Mg2LaNbO6 (I4/m)

This crystal was built from Ba2LaNbO6 (I4/m; itself a constructed crystal) by replacing Ba by Mg.

Structure relaxed by HSE06 in our DFT code. Relaxed separately: r2SCAN (our DFT code) and the machine-learned potential MACE-MPA-0.

Computing times, on virtual CPUs of a shared AMD EPYC server
Method | k-points | One run
HSE06 (our DFT code) | 6×6×6 | 40 s on 4 CPUs
HSE06 (VASP) | 3×3×3 | not given
r2SCAN (our DFT code) | 6×6×6 | 42 s on 1 CPU
r2SCAN+rVV10 (our DFT code) | 6×6×6 | 28 s on 1 CPU
TASK (VASP) | 6×6×6 | not given
MN12-SX (VASP) | 3×3×3 | not given
MACE-MPA-0 | n/a | under 1 s on 1 CPU
One run is the wall time to compute the 10-atom cell from scratch, at fixed geometry with those k-points, plus any analysis of its bands, orbitals and charges, which differs between methods. Semilocal runs correct the energies, forces and stresses of HSE06 (VASP) for a coarse k-mesh, and a single run's time leaves them out.

A machine-learned potential finds that this structure, once disturbed, distorts and gains at least 424 meV per atom.

The crystal is tetragonal (I4/m). Its primitive cell in extended XYZ format, in Å:
10
Lattice="-2.8974 2.8974 4.0925 2.8974 -2.8974 4.0925 2.8974 2.8974 -4.0925" pbc="T T T"
O 0 0 2.192
O 0 0 5.994
O 1.028 2.174 0
O 1.869 0.723 4.093
O 3.621 1.028 0
O -0.723 1.869 4.093
Nb 0 0 4.093
Mg 0 2.897 2.046
Mg 2.897 0 2.046
La 0 0 0

La has 6 O at 2.19 to 2.40 Å; Mg has 8 O at 2.40 to 2.90 Å; Nb has 6 O at 1.90 to 2.00 Å.

Property | Method and value
Band gap (eV) | HSE06 gives 2.75, r2SCAN gives 1.96
Formation energy (eV/atom) | HSE06 gives −2.446, r2SCAN gives −2.596, MACE-MPA-0 gives −2.490
Volume per atom (Å³) | HSE06 gives 13.74, r2SCAN gives 13.87, MACE-MPA-0 gives 14.21
Harmonic-mean electron mass (m_e) | r2SCAN gives 0.363
Highest TO phonon at Γ (cm⁻¹) | MACE-MPA-0 gives 851

In HSE06 the gap is indirect; the conduction edge is mainly Mg s and O s. TASK in the program VASP disagrees on the band gap, giving 3.74 eV. Local-orbital PBEsol in the program SIESTA disagrees on the band gap, giving 1.25 eV.

At 0 K, PBEsol in our DFT code finds it unstable, with imaginary vibration at the zone centre (down to 289i cm⁻¹).